Relaxed surfaces of Sr2YFe3O8 (P4/mmm)

Miller indices refer to the conventional cell with roughly a = 3.9 Å, c = 11.9 Å. A slab's termination, or an adsorbate's site, needn't be the most stable one. Unless it was free, the lattice is the bulk crystal's, which may come from another functional.

A (101) slab with OH added as an adsorbate (Fe12HO33Sr8Y4, net moment 1 μB), relaxed in r2SCAN+U with the first 17 atoms held:
58
Lattice="7.7249 0 0 0 12.3434 0 0 0 22.737" pbc="T T F"
O 1.924 4.838 6.512
O 3.857 11.729 6.879
O 7.715 11.731 6.88
Fe 1.925 12.265 7.174
Fe 5.786 12.261 7.203
Sr 0.154 6.108 7.334
Sr 3.694 6.108 7.335
O 1.925 1.639 7.726
O 1.924 8.554 7.821
O 5.786 8.56 7.793
O 5.786 1.597 7.899
Fe 1.924 3.582 7.916
O 3.929 3.826 8.2
O 7.643 3.824 8.199
Y 0.007 9.904 8.304
Y 3.842 9.903 8.305
Fe 5.786 3.525 8.385
O 5.789 11.107 8.725
O 5.785 5.744 8.761
O 1.923 11.238 8.818
O 1.923 5.85 9.108
Fe 5.785 7.501 9.387
Sr 0.025 1.512 9.588
Sr 3.825 1.511 9.588
Fe 1.92 7.607 9.593
O 3.864 7.975 9.673
O 7.702 7.971 9.673
O 1.925 3.186 10.007
O 5.788 3.145 10.24
O 0.046 10.603 10.512
O 3.811 10.609 10.498
Sr 3.882 4.894 10.67
Sr 7.697 4.895 10.678
Fe 5.793 11.049 10.669
Fe 1.928 11.106 10.755
O 5.791 0.46 11.121
O 1.925 0.498 11.263
O 5.779 7.387 11.353
O 1.916 7.698 11.601
Fe 1.928 2.934 11.894
Y 3.939 8.679 11.886
Y 7.615 8.656 11.906
O 0.103 2.449 12.044
O 3.751 2.444 12.042
Fe 5.787 2.711 12.3
O 1.932 4.793 12.303
O 5.782 10.089 12.361
O 1.949 10.437 12.43
O 5.787 4.617 12.477
Sr 3.988 0.179 12.885
Sr 7.591 0.185 12.886
Fe 5.776 6.344 13.051
O 3.971 6.928 13.245
Fe 1.995 6.406 13.261
O 7.546 6.96 13.3
O 5.789 1.443 13.675
O 1.897 6.433 15.101
H 0.974 6.449 15.37

A (101) slab with OH added as an adsorbate (Fe12HO33Sr8Y4, net moment 1 μB), relaxed in r2SCAN+U with the first 17 atoms held:
58
Lattice="7.7249 0 0 0 12.3434 0 0 0 22.737" pbc="T T F"
O 1.924 4.838 6.512
O 3.857 11.729 6.879
O 7.715 11.731 6.88
Fe 1.925 12.265 7.174
Fe 5.786 12.261 7.203
Sr 0.154 6.108 7.334
Sr 3.694 6.108 7.335
O 1.925 1.639 7.726
O 1.924 8.554 7.821
O 5.786 8.56 7.793
O 5.786 1.597 7.899
Fe 1.924 3.582 7.916
O 3.929 3.826 8.2
O 7.643 3.824 8.199
Y 0.007 9.904 8.304
Y 3.842 9.903 8.305
Fe 5.786 3.525 8.385
O 5.787 11.118 8.721
O 5.785 5.75 8.799
O 1.923 11.249 8.791
O 1.924 5.813 9.096
Fe 5.787 7.52 9.422
Sr 0.014 1.449 9.536
Sr 3.836 1.445 9.536
Fe 1.921 7.58 9.582
O 3.85 7.998 9.688
O 7.718 7.997 9.687
O 1.926 3.102 10.018
O 5.789 3.107 10.233
O 0.011 10.653 10.531
O 3.837 10.653 10.524
Sr 0.014 4.874 10.697
Sr 3.848 4.869 10.686
Fe 5.788 11.023 10.682
Fe 1.923 11.115 10.807
O 5.79 0.456 11.128
O 5.785 7.464 11.38
O 1.927 0.547 11.487
O 1.913 7.488 11.567
Fe 1.929 2.753 11.862
Y 3.845 8.676 11.928
Y 7.721 8.664 11.947
O 3.88 2.415 11.985
O 7.702 2.418 11.987
Fe 5.79 2.659 12.17
O 1.936 4.597 12.352
O 5.793 4.59 12.399
O 1.931 10.124 12.448
O 5.778 10.167 12.44
Sr 4.017 0.09 12.844
Sr 7.562 0.094 12.842
Fe 5.783 6.326 12.992
O 3.958 6.84 13.21
Fe 1.994 6.264 13.256
O 7.569 6.884 13.268
O 5.79 1.59 13.602
O 1.89 6.266 15.095
H 0.965 6.321 15.356

A (101) slab with O added as an adsorbate (Fe12O33Sr8Y4, net moment 2 μB), relaxed in r2SCAN+U with the first 17 atoms held:
57
Lattice="7.7249 0 0 0 12.3434 0 0 0 22.737" pbc="T T F"
O 1.924 4.838 6.512
O 3.857 11.729 6.879
O 7.715 11.731 6.88
Fe 1.925 12.265 7.174
Fe 5.786 12.261 7.203
Sr 0.154 6.108 7.334
Sr 3.694 6.108 7.335
O 1.925 1.639 7.726
O 1.924 8.554 7.821
O 5.786 8.56 7.793
O 5.786 1.597 7.899
Fe 1.924 3.582 7.916
O 3.929 3.826 8.2
O 7.643 3.824 8.199
Y 0.007 9.904 8.304
Y 3.842 9.903 8.305
Fe 5.786 3.525 8.385
O 5.786 11.114 8.721
O 5.787 5.775 8.809
O 1.923 11.219 8.776
O 1.923 5.835 9.086
Fe 5.786 7.532 9.434
Sr 0.008 1.477 9.581
Sr 3.839 1.478 9.583
Fe 1.925 7.588 9.561
O 3.853 8.006 9.713
O 7.721 8.005 9.718
O 1.923 3.156 9.997
O 5.783 3.151 10.233
O 0.004 10.651 10.518
O 3.842 10.652 10.519
Sr 3.866 4.853 10.663
Sr 7.697 4.852 10.658
Fe 5.786 11.059 10.685
Fe 1.923 11.124 10.79
O 5.786 0.478 11.149
O 1.923 0.535 11.422
O 5.786 7.424 11.425
O 1.93 7.459 11.574
Fe 1.921 2.796 11.854
Y 7.706 8.748 11.925
Y 3.865 8.752 11.921
O 0.073 2.484 12.035
O 3.771 2.49 12.033
Fe 5.786 2.72 12.309
O 1.904 4.749 12.281
O 1.92 10.057 12.406
O 5.788 10.083 12.402
O 5.796 4.654 12.489
Sr 4.013 0.216 12.913
Sr 7.556 0.212 12.914
Fe 5.79 6.365 13.038
Fe 1.909 6.374 13.111
O 3.891 6.92 13.279
O 7.688 6.922 13.291
O 5.785 1.47 13.717
O 2.094 5.982 14.798

A (101) slab with O added as an adsorbate (Fe12O33Sr8Y4), relaxed in r2SCAN+U with the first 17 atoms held:
57
Lattice="7.7249 0 0 0 12.3434 0 0 0 22.737" pbc="T T F"
O 1.924 4.838 6.512
O 3.857 11.729 6.879
O 7.715 11.731 6.88
Fe 1.925 12.265 7.174
Fe 5.786 12.261 7.203
Sr 0.154 6.108 7.334
Sr 3.694 6.108 7.335
O 1.925 1.639 7.726
O 1.924 8.554 7.821
O 5.786 8.56 7.793
O 5.786 1.597 7.899
Fe 1.924 3.582 7.916
O 3.929 3.826 8.2
O 7.643 3.824 8.199
Y 0.007 9.904 8.304
Y 3.842 9.903 8.305
Fe 5.786 3.525 8.385
O 5.803 11.116 8.738
O 5.788 5.762 8.8
O 1.918 11.214 8.755
O 1.915 5.863 9.12
Fe 5.794 7.52 9.421
Sr 0.005 1.495 9.595
Sr 3.839 1.497 9.586
Fe 1.906 7.626 9.576
O 3.876 7.99 9.705
O 7.686 8.007 9.706
O 1.919 3.178 9.99
O 5.784 3.15 10.236
O 3.822 10.644 10.506
O 0.06 10.628 10.578
Sr 3.877 4.835 10.658
Sr 7.682 4.842 10.666
Fe 5.79 11.067 10.687
Fe 1.931 11.189 10.713
O 5.782 0.479 11.153
O 1.908 0.584 11.335
O 5.784 7.372 11.462
O 1.9 7.704 11.57
Fe 1.915 2.809 11.845
Y 3.945 8.696 11.912
O 3.762 2.476 12.037
Y 7.606 8.738 12.004
O 0.07 2.49 12.05
Fe 5.782 2.68 12.325
O 1.922 4.76 12.293
O 5.728 10.077 12.373
O 5.764 4.621 12.52
O 2.289 10.349 12.528
Sr 3.979 0.181 12.915
Sr 7.572 0.161 12.956
Fe 1.906 6.427 13.021
Fe 5.775 6.326 13.082
O 3.851 6.893 13.34
O 7.691 6.851 13.347
O 1.056 10.217 13.335
O 5.764 1.442 13.732

A (101) slab with O added as an adsorbate (Fe12O33Sr8Y4, net moment 4 μB), relaxed in r2SCAN+U with the first 17 atoms held:
57
Lattice="7.7249 0 0 0 12.3434 0 0 0 22.737" pbc="T T F"
O 1.924 4.838 6.512
O 3.857 11.729 6.879
O 7.715 11.731 6.88
Fe 1.925 12.265 7.174
Fe 5.786 12.261 7.203
Sr 0.154 6.108 7.334
Sr 3.694 6.108 7.335
O 1.925 1.639 7.726
O 1.924 8.554 7.821
O 5.786 8.56 7.793
O 5.786 1.597 7.899
Fe 1.924 3.582 7.916
O 3.929 3.826 8.2
O 7.643 3.824 8.199
Y 0.007 9.904 8.304
Y 3.842 9.903 8.305
Fe 5.786 3.525 8.385
O 5.786 11.136 8.738
O 5.787 5.745 8.778
O 1.924 11.245 8.791
O 1.923 5.821 9.085
Fe 5.787 7.507 9.422
Sr 0.029 1.444 9.53
Sr 3.82 1.445 9.531
Fe 1.924 7.578 9.588
O 3.859 8.006 9.696
O 7.714 8.008 9.696
O 1.924 3.103 9.985
O 5.787 3.093 10.229
O 0.003 10.674 10.533
O 3.845 10.672 10.533
Sr 0.006 4.864 10.685
Sr 3.843 4.865 10.685
Fe 5.786 11.059 10.708
Fe 1.924 11.097 10.818
O 5.786 0.524 11.18
O 5.787 7.343 11.377
O 1.925 0.523 11.497
O 1.924 7.449 11.568
Fe 1.924 2.767 11.839
Y 3.854 8.64 11.937
Y 7.719 8.64 11.938
O 0.012 2.438 11.958
O 3.837 2.439 11.958
Fe 5.787 2.605 12.086
O 1.925 4.637 12.263
O 5.787 4.451 12.393
O 1.923 10.064 12.431
O 5.786 10.097 12.404
Sr 3.993 0.181 12.868
Sr 7.581 0.18 12.866
Fe 5.787 6.221 12.996
Fe 1.926 6.217 13.244
O 3.967 6.813 13.224
O 7.604 6.815 13.225
O 5.787 1.681 13.555
O 1.925 5.723 14.789

A (101) slab with O added as an adsorbate (Fe12O33Sr8Y4), relaxed in r2SCAN+U with the first 17 atoms held:
57
Lattice="7.7249 0 0 0 12.3434 0 0 0 22.737" pbc="T T F"
O 1.924 4.838 6.512
O 3.857 11.729 6.879
O 7.715 11.731 6.88
Fe 1.925 12.265 7.174
Fe 5.786 12.261 7.203
Sr 0.154 6.108 7.334
Sr 3.694 6.108 7.335
O 1.925 1.639 7.726
O 1.924 8.554 7.821
O 5.786 8.56 7.793
O 5.786 1.597 7.899
Fe 1.924 3.582 7.916
O 3.929 3.826 8.2
O 7.643 3.824 8.199
Y 0.007 9.904 8.304
Y 3.842 9.903 8.305
Fe 5.786 3.525 8.385
O 5.787 11.117 8.717
O 5.786 5.756 8.796
O 1.923 11.235 8.777
O 1.923 5.801 9.084
Fe 5.786 7.524 9.425
Sr 0.011 1.448 9.561
Sr 3.837 1.449 9.562
Fe 1.924 7.569 9.575
O 3.858 7.974 9.684
O 7.716 7.975 9.684
O 1.923 3.087 10.041
O 5.788 3.132 10.244
O 0.008 10.635 10.514
O 3.841 10.637 10.511
Sr 3.857 4.926 10.682
Sr 7.714 4.926 10.683
Fe 5.787 11.036 10.683
Fe 1.925 11.103 10.793
O 5.787 0.477 11.106
O 1.926 0.519 11.429
O 5.788 7.449 11.406
O 1.924 7.46 11.55
Fe 1.924 2.803 11.863
Y 0.013 8.684 11.93
Y 3.834 8.686 11.93
O 0.153 2.474 12.09
O 3.698 2.473 12.085
Fe 5.782 2.757 12.241
O 1.925 4.666 12.25
O 5.786 4.655 12.433
O 1.928 10.087 12.432
O 5.784 10.157 12.427
Sr 4.022 0.113 12.879
Sr 7.554 0.117 12.878
Fe 5.785 6.375 13.043
Fe 1.924 6.271 13.266
O 3.926 6.893 13.257
O 7.647 6.893 13.257
O 5.788 1.494 13.614
O 1.926 5.733 14.791

A (101) slab with O added as an adsorbate (Fe12O33Sr8Y4), relaxed in r2SCAN+U with the first 17 atoms held:
57
Lattice="7.7249 0 0 0 12.3434 0 0 0 22.737" pbc="T T F"
O 1.924 4.838 6.512
O 3.857 11.729 6.879
O 7.715 11.731 6.88
Fe 1.925 12.265 7.174
Fe 5.786 12.261 7.203
Sr 0.154 6.108 7.334
Sr 3.694 6.108 7.335
O 1.925 1.639 7.726
O 1.924 8.554 7.821
O 5.786 8.56 7.793
O 5.786 1.597 7.899
Fe 1.924 3.582 7.916
O 3.929 3.826 8.2
O 7.643 3.824 8.199
Y 0.007 9.904 8.304
Y 3.842 9.903 8.305
Fe 5.786 3.525 8.385
O 5.786 11.114 8.724
O 5.791 5.779 8.811
O 1.927 11.228 8.78
O 1.921 5.836 9.094
Fe 5.789 7.541 9.417
Sr 0.004 1.459 9.573
Sr 3.841 1.473 9.577
Fe 1.927 7.588 9.594
O 0.003 8.008 9.712
O 3.855 7.995 9.714
O 1.92 3.132 9.99
O 5.781 3.159 10.231
O 3.843 10.635 10.522
O 0.011 10.655 10.517
Sr 7.716 4.822 10.624
Sr 3.833 4.839 10.666
Fe 5.784 11.063 10.694
Fe 1.93 11.135 10.791
O 5.777 0.488 11.138
O 1.926 0.546 11.428
O 5.804 7.567 11.413
O 1.937 7.491 11.622
Fe 1.915 2.739 11.847
Y 3.85 8.748 11.935
Y 0.017 8.778 11.919
O 0.049 2.461 12.022
O 3.784 2.476 12.031
Fe 5.781 2.706 12.308
O 1.891 4.677 12.254
O 5.789 4.722 12.392
O 1.928 10.112 12.433
O 5.799 10.166 12.436
Sr 4.014 0.188 12.924
Sr 7.548 0.182 12.919
Fe 5.813 6.424 12.916
Fe 1.774 6.22 13.166
O 7.559 6.864 13.214
O 4.136 6.871 13.251
O 5.782 1.473 13.714
O 1.9 5.843 14.747

A (101) slab with O added as an adsorbate (Fe12O33Sr8Y4, net moment 2 μB), relaxed in r2SCAN+U with the first 17 atoms held:
57
Lattice="7.7249 0 0 0 12.3434 0 0 0 22.737" pbc="T T F"
O 1.924 4.838 6.512
O 3.857 11.729 6.879
O 7.715 11.731 6.88
Fe 1.925 12.265 7.174
Fe 5.786 12.261 7.203
Sr 0.154 6.108 7.334
Sr 3.694 6.108 7.335
O 1.925 1.639 7.726
O 1.924 8.554 7.821
O 5.786 8.56 7.793
O 5.786 1.597 7.899
Fe 1.924 3.582 7.916
O 3.929 3.826 8.2
O 7.643 3.824 8.199
Y 0.007 9.904 8.304
Y 3.842 9.903 8.305
Fe 5.786 3.525 8.385
O 5.786 11.118 8.722
O 5.787 5.754 8.8
O 1.925 11.249 8.791
O 1.923 5.813 9.087
Fe 5.787 7.522 9.427
Sr 0.013 1.449 9.535
Sr 3.835 1.449 9.536
Fe 1.924 7.576 9.579
O 3.857 7.995 9.689
O 7.716 7.996 9.689
O 1.924 3.093 10.01
O 5.787 3.115 10.236
O 0.013 10.654 10.526
O 3.836 10.653 10.527
Sr 0.002 4.887 10.689
Sr 3.846 4.888 10.689
Fe 5.787 11.022 10.685
Fe 1.924 11.115 10.806
O 5.786 0.457 11.13
O 5.787 7.449 11.401
O 1.925 0.544 11.493
O 1.924 7.469 11.558
Fe 1.924 2.758 11.855
Y 0.01 8.666 11.937
Y 3.838 8.665 11.936
O 3.874 2.424 11.985
O 7.699 2.424 11.985
Fe 5.786 2.667 12.17
O 1.924 4.622 12.28
O 5.786 4.603 12.411
O 1.924 10.109 12.443
O 5.788 10.163 12.438
Sr 4.015 0.101 12.845
Sr 7.558 0.101 12.845
Fe 5.787 6.328 13.017
O 3.939 6.865 13.237
O 7.634 6.864 13.236
Fe 1.925 6.236 13.254
O 5.786 1.6 13.6
O 1.925 5.738 14.796

A (101) slab with O2H added as an adsorbate (Fe12HO34Sr8Y4, net moment 3 μB), relaxed in r2SCAN+U with the first 17 atoms held:
59
Lattice="7.7249 0 0 0 12.3434 0 0 0 22.737" pbc="T T F"
O 1.924 4.838 6.512
O 3.857 11.729 6.879
O 7.715 11.731 6.88
Fe 1.925 12.265 7.174
Fe 5.786 12.261 7.203
Sr 0.154 6.108 7.334
Sr 3.694 6.108 7.335
O 1.925 1.639 7.726
O 1.924 8.554 7.821
O 5.786 8.56 7.793
O 5.786 1.597 7.899
Fe 1.924 3.582 7.916
O 3.929 3.826 8.2
O 7.643 3.824 8.199
Y 0.007 9.904 8.304
Y 3.842 9.903 8.305
Fe 5.786 3.525 8.385
O 5.787 11.118 8.723
O 5.786 5.766 8.811
O 1.923 11.229 8.781
O 1.923 5.826 9.093
Fe 5.787 7.527 9.429
Sr 3.854 1.469 9.563
Sr 7.72 1.469 9.562
Fe 1.923 7.584 9.567
O 3.861 8.003 9.695
O 7.712 8.001 9.698
O 1.923 3.15 10.022
O 5.787 3.13 10.231
O 0.01 10.646 10.52
O 3.838 10.651 10.518
Sr 3.859 4.844 10.685
Sr 7.714 4.842 10.684
Fe 5.788 11.045 10.685
Fe 1.922 11.122 10.792
O 5.789 0.471 11.139
O 1.922 0.551 11.415
O 5.784 7.447 11.427
O 1.924 7.523 11.555
Fe 1.924 2.655 11.833
Y 3.851 8.72 11.905
Y 7.72 8.709 11.916
O 0.076 2.463 12.061
O 3.771 2.459 12.059
Fe 5.785 2.678 12.305
O 1.923 4.818 12.299
O 1.926 10.115 12.433
O 5.783 10.111 12.416
O 5.784 4.613 12.475
Sr 4.024 0.139 12.899
Sr 7.55 0.143 12.902
Fe 5.792 6.328 13.002
Fe 1.947 6.342 13.117
O 3.842 6.826 13.17
O 7.703 6.83 13.203
O 5.785 1.421 13.714
O 1.836 6.078 14.879
O 3.033 5.714 15.55
H 2.697 5.003 16.116

A (101) slab with O2H added as an adsorbate (Fe12HO34Sr8Y4, net moment 3 μB), relaxed in r2SCAN+U with the first 17 atoms held:
59
Lattice="7.7249 0 0 0 12.3434 0 0 0 22.737" pbc="T T F"
O 1.924 4.838 6.512
O 3.857 11.729 6.879
O 7.715 11.731 6.88
Fe 1.925 12.265 7.174
Fe 5.786 12.261 7.203
Sr 0.154 6.108 7.334
Sr 3.694 6.108 7.335
O 1.925 1.639 7.726
O 1.924 8.554 7.821
O 5.786 8.56 7.793
O 5.786 1.597 7.899
Fe 1.924 3.582 7.916
O 3.929 3.826 8.2
O 7.643 3.824 8.199
Y 0.007 9.904 8.304
Y 3.842 9.903 8.305
Fe 5.786 3.525 8.385
O 5.783 11.117 8.724
O 5.784 5.771 8.823
O 1.927 11.221 8.777
O 1.924 5.827 9.087
Fe 5.782 7.535 9.433
Fe 1.926 7.588 9.542
Sr 0.001 1.474 9.567
Sr 3.848 1.471 9.567
O 3.847 8.012 9.706
O 7.723 8.008 9.707
O 1.925 3.166 10.027
O 5.788 3.114 10.223
O 0.001 10.647 10.517
O 3.844 10.642 10.533
Sr 0.004 4.847 10.705
Sr 3.854 4.835 10.686
Fe 5.784 11.051 10.689
Fe 1.924 11.127 10.783
O 5.787 0.478 11.138
O 1.923 0.55 11.407
O 5.77 7.492 11.415
O 1.943 7.518 11.54
Fe 1.927 2.701 11.848
Y 7.717 8.735 11.927
Y 3.858 8.729 11.964
O 0.085 2.461 12.059
O 3.769 2.454 12.056
Fe 5.789 2.645 12.284
O 5.779 4.572 12.428
O 1.949 4.835 12.389
O 1.912 10.109 12.41
O 5.793 10.12 12.437
Sr 4.019 0.146 12.907
Sr 7.556 0.143 12.908
Fe 5.808 6.289 12.931
Fe 1.906 6.462 13.043
O 7.704 6.712 13.018
O 3.942 6.752 13.191
O 5.787 1.414 13.715
O 1.951 7.914 14.271
H 3.125 6.617 14.93
O 2.141 6.705 15.033

A (101) slab with O2H added as an adsorbate (Fe12HO34Sr8Y4, net moment 1 μB), relaxed in r2SCAN+U with the first 17 atoms held:
59
Lattice="7.7249 0 0 0 12.3434 0 0 0 22.737" pbc="T T F"
O 1.924 4.838 6.512
O 3.857 11.729 6.879
O 7.715 11.731 6.88
Fe 1.925 12.265 7.174
Fe 5.786 12.261 7.203
Sr 0.154 6.108 7.334
Sr 3.694 6.108 7.335
O 1.925 1.639 7.726
O 1.924 8.554 7.821
O 5.786 8.56 7.793
O 5.786 1.597 7.899
Fe 1.924 3.582 7.916
O 3.929 3.826 8.2
O 7.643 3.824 8.199
Y 0.007 9.904 8.304
Y 3.842 9.903 8.305
Fe 5.786 3.525 8.385
O 5.783 11.116 8.721
O 5.789 5.774 8.803
O 1.933 11.226 8.778
O 1.923 5.842 9.101
Fe 5.783 7.53 9.434
Sr 0.005 1.464 9.577
Sr 3.837 1.478 9.578
Fe 1.936 7.594 9.595
O 0.003 8.012 9.746
O 3.856 8.03 9.704
O 1.917 3.155 9.994
O 5.779 3.154 10.229
O 0.012 10.671 10.503
O 3.844 10.659 10.54
Sr 7.697 4.811 10.625
Sr 3.845 4.833 10.663
Fe 5.791 11.073 10.678
Fe 1.925 11.143 10.788
O 5.779 0.486 11.146
O 1.92 0.549 11.426
O 5.737 7.414 11.41
O 2.008 7.474 11.626
Fe 1.91 2.777 11.854
Y 0.001 8.792 11.914
Y 3.877 8.792 11.926
O 0.052 2.473 12.02
O 3.772 2.488 12.028
Fe 5.779 2.73 12.314
O 1.882 4.687 12.348
O 1.907 10.091 12.414
O 5.825 10.103 12.389
O 5.766 4.668 12.49
Sr 4.007 0.228 12.918
Sr 7.547 0.212 12.92
Fe 5.876 6.39 13.02
Fe 1.698 6.311 13.154
O 7.634 6.967 13.308
O 4.21 7.218 13.604
O 5.779 1.481 13.72
H 3.902 7.025 14.546
O 1.944 6.311 15.101
O 3.053 6.554 15.748

A (101) slab with O2H added as an adsorbate (Fe12HO34Sr8Y4, net moment 1 μB), relaxed in r2SCAN+U with the first 17 atoms held:
59
Lattice="7.7249 0 0 0 12.3434 0 0 0 22.737" pbc="T T F"
O 1.924 4.838 6.512
O 3.857 11.729 6.879
O 7.715 11.731 6.88
Fe 1.925 12.265 7.174
Fe 5.786 12.261 7.203
Sr 0.154 6.108 7.334
Sr 3.694 6.108 7.335
O 1.925 1.639 7.726
O 1.924 8.554 7.821
O 5.786 8.56 7.793
O 5.786 1.597 7.899
Fe 1.924 3.582 7.916
O 3.929 3.826 8.2
O 7.643 3.824 8.199
Y 0.007 9.904 8.304
Y 3.842 9.903 8.305
Fe 5.786 3.525 8.385
O 5.783 11.115 8.717
O 5.787 5.78 8.798
O 1.939 11.227 8.776
O 1.925 5.846 9.101
Fe 5.782 7.532 9.439
Sr 3.837 1.478 9.572
Sr 7.722 1.468 9.574
Fe 1.946 7.592 9.608
O 3.852 8.047 9.701
O 0.019 8.004 9.774
O 1.908 3.147 9.985
O 5.77 3.161 10.231
O 0.018 10.667 10.487
O 3.851 10.682 10.549
Sr 7.668 4.827 10.629
Sr 3.832 4.836 10.657
Fe 5.802 11.082 10.671
Fe 1.921 11.148 10.781
O 5.783 0.495 11.14
O 1.898 0.554 11.428
O 5.712 7.397 11.401
O 2.079 7.429 11.687
Fe 1.892 2.756 11.835
Y 0.013 8.788 11.93
Y 3.902 8.814 11.938
O 0.035 2.486 12.027
O 3.753 2.483 12.023
Fe 5.758 2.74 12.321
O 1.849 4.703 12.279
O 1.903 10.084 12.397
O 5.862 10.118 12.375
O 5.696 4.672 12.51
Sr 3.999 0.227 12.907
Sr 7.529 0.217 12.924
Fe 5.862 6.392 13.035
Fe 1.68 6.255 13.173
O 7.633 6.906 13.234
O 5.759 1.483 13.721
O 4.502 7.528 13.756
H 3.818 7.337 14.434
O 2.188 5.74 14.876
O 2.206 7.114 14.886

A (101) slab with O2H added as an adsorbate (Fe12HO34Sr8Y4, net moment 3 μB), relaxed in r2SCAN+U with the first 17 atoms held:
59
Lattice="7.7249 0 0 0 12.3434 0 0 0 22.737" pbc="T T F"
O 1.924 4.838 6.512
O 3.857 11.729 6.879
O 7.715 11.731 6.88
Fe 1.925 12.265 7.174
Fe 5.786 12.261 7.203
Sr 0.154 6.108 7.334
Sr 3.694 6.108 7.335
O 1.925 1.639 7.726
O 1.924 8.554 7.821
O 5.786 8.56 7.793
O 5.786 1.597 7.899
Fe 1.924 3.582 7.916
O 3.929 3.826 8.2
O 7.643 3.824 8.199
Y 0.007 9.904 8.304
Y 3.842 9.903 8.305
Fe 5.786 3.525 8.385
O 5.787 11.119 8.723
O 5.786 5.765 8.812
O 1.923 11.229 8.78
O 1.924 5.826 9.093
Fe 5.788 7.526 9.429
Sr 3.855 1.465 9.558
Sr 7.718 1.465 9.557
Fe 1.923 7.585 9.567
O 3.864 8.002 9.695
O 7.71 8 9.697
O 1.924 3.15 10.02
O 5.786 3.128 10.232
O 0.01 10.645 10.521
O 3.837 10.652 10.517
Sr 3.86 4.844 10.683
Sr 7.713 4.842 10.682
Fe 5.788 11.047 10.684
Fe 1.922 11.124 10.792
O 5.789 0.474 11.135
O 1.922 0.556 11.41
O 5.788 7.452 11.433
O 1.924 7.542 11.551
Fe 1.923 2.641 11.826
Y 3.851 8.722 11.905
Y 7.722 8.71 11.917
O 0.075 2.462 12.06
O 3.771 2.46 12.061
Fe 5.786 2.675 12.306
O 1.924 4.819 12.288
O 1.928 10.133 12.441
O 5.783 10.123 12.418
O 5.784 4.615 12.474
Sr 4.026 0.133 12.898
Sr 7.546 0.14 12.904
Fe 5.794 6.328 13.003
Fe 1.947 6.338 13.111
O 3.838 6.83 13.172
O 7.712 6.829 13.206
O 5.782 1.42 13.716
O 1.844 5.936 14.85
O 3.043 5.497 15.459
H 2.789 4.603 15.726

A (101) slab with OH added as an adsorbate (Fe12HO33Sr8Y4, net moment 3 μB), relaxed in r2SCAN+U with the first 17 atoms held:
58
Lattice="7.7249 0 0 0 12.3434 0 0 0 22.737" pbc="T T F"
O 1.924 4.838 6.512
O 3.857 11.729 6.879
O 7.715 11.731 6.88
Fe 1.925 12.265 7.174
Fe 5.786 12.261 7.203
Sr 0.154 6.108 7.334
Sr 3.694 6.108 7.335
O 1.925 1.639 7.726
O 1.924 8.554 7.821
O 5.786 8.56 7.793
O 5.786 1.597 7.899
Fe 1.924 3.582 7.916
O 3.929 3.826 8.2
O 7.643 3.824 8.199
Y 0.007 9.904 8.304
Y 3.842 9.903 8.305
Fe 5.786 3.525 8.385
O 5.786 11.118 8.723
O 5.787 5.765 8.807
O 1.925 11.222 8.782
O 1.923 5.832 9.088
Fe 5.786 7.52 9.441
Fe 1.925 7.598 9.543
Sr 0.009 1.468 9.569
Sr 3.84 1.469 9.57
O 3.876 7.994 9.695
O 7.697 7.993 9.699
O 1.924 3.129 9.986
O 5.786 3.164 10.249
O 0.005 10.639 10.521
O 3.842 10.635 10.524
Sr 3.869 4.86 10.654
Sr 7.702 4.86 10.658
Fe 5.787 11.051 10.682
Fe 1.923 11.105 10.809
O 5.786 0.473 11.146
O 1.925 0.533 11.429
O 5.778 7.428 11.496
O 1.933 7.547 11.49
Fe 1.924 2.744 11.832
Y 3.893 8.71 11.913
Y 7.679 8.71 11.911
O 0.053 2.469 12.042
O 3.795 2.47 12.044
Fe 5.787 2.686 12.32
O 1.927 4.649 12.296
O 5.78 4.777 12.38
O 1.922 10.093 12.447
O 5.787 10.106 12.408
Sr 4.009 0.163 12.896
Sr 7.564 0.164 12.897
Fe 1.912 6.324 12.964
Fe 5.788 6.323 13.129
O 3.853 6.792 13.22
O 7.718 6.787 13.164
O 5.785 1.449 13.714
O 5.789 6.107 14.884
H 4.854 6.037 15.126

A (101) slab with OH added as an adsorbate (Fe12HO33Sr8Y4, net moment 1 μB), relaxed in r2SCAN+U with the first 17 atoms held:
58
Lattice="7.7249 0 0 0 12.3434 0 0 0 22.737" pbc="T T F"
O 1.924 4.838 6.512
O 3.857 11.729 6.879
O 7.715 11.731 6.88
Fe 1.925 12.265 7.174
Fe 5.786 12.261 7.203
Sr 0.154 6.108 7.334
Sr 3.694 6.108 7.335
O 1.925 1.639 7.726
O 1.924 8.554 7.821
O 5.786 8.56 7.793
O 5.786 1.597 7.899
Fe 1.924 3.582 7.916
O 3.929 3.826 8.2
O 7.643 3.824 8.199
Y 0.007 9.904 8.304
Y 3.842 9.903 8.305
Fe 5.786 3.525 8.385
O 5.785 11.113 8.72
O 5.788 5.77 8.812
O 1.925 11.216 8.775
O 1.922 5.843 9.084
Fe 5.787 7.524 9.436
Fe 1.925 7.606 9.544
Sr 0.01 1.476 9.577
Sr 3.838 1.48 9.578
O 3.893 7.995 9.716
O 7.682 8.001 9.717
O 1.924 3.152 9.988
O 5.785 3.159 10.235
O 3.838 10.643 10.519
O 0.009 10.653 10.516
Sr 3.876 4.861 10.661
Sr 7.694 4.855 10.654
Fe 5.784 11.056 10.679
Fe 1.925 11.123 10.798
O 5.783 0.474 11.145
O 1.925 0.545 11.413
O 1.927 7.57 11.475
O 5.782 7.382 11.554
Fe 1.923 2.793 11.841
Y 3.871 8.744 11.943
Y 7.703 8.755 11.935
O 0.062 2.489 12.036
O 3.783 2.493 12.041
Fe 5.786 2.741 12.329
O 1.92 4.709 12.3
O 5.783 4.714 12.417
O 1.922 10.109 12.446
O 5.787 10.096 12.399
Sr 4.008 0.204 12.896
Sr 7.562 0.203 12.895
Fe 1.911 6.392 12.99
Fe 5.82 6.367 13.164
O 0.05 6.931 13.276
O 3.779 6.926 13.308
O 5.785 1.477 13.716
O 5.762 6.031 14.932
H 4.816 5.976 15.131
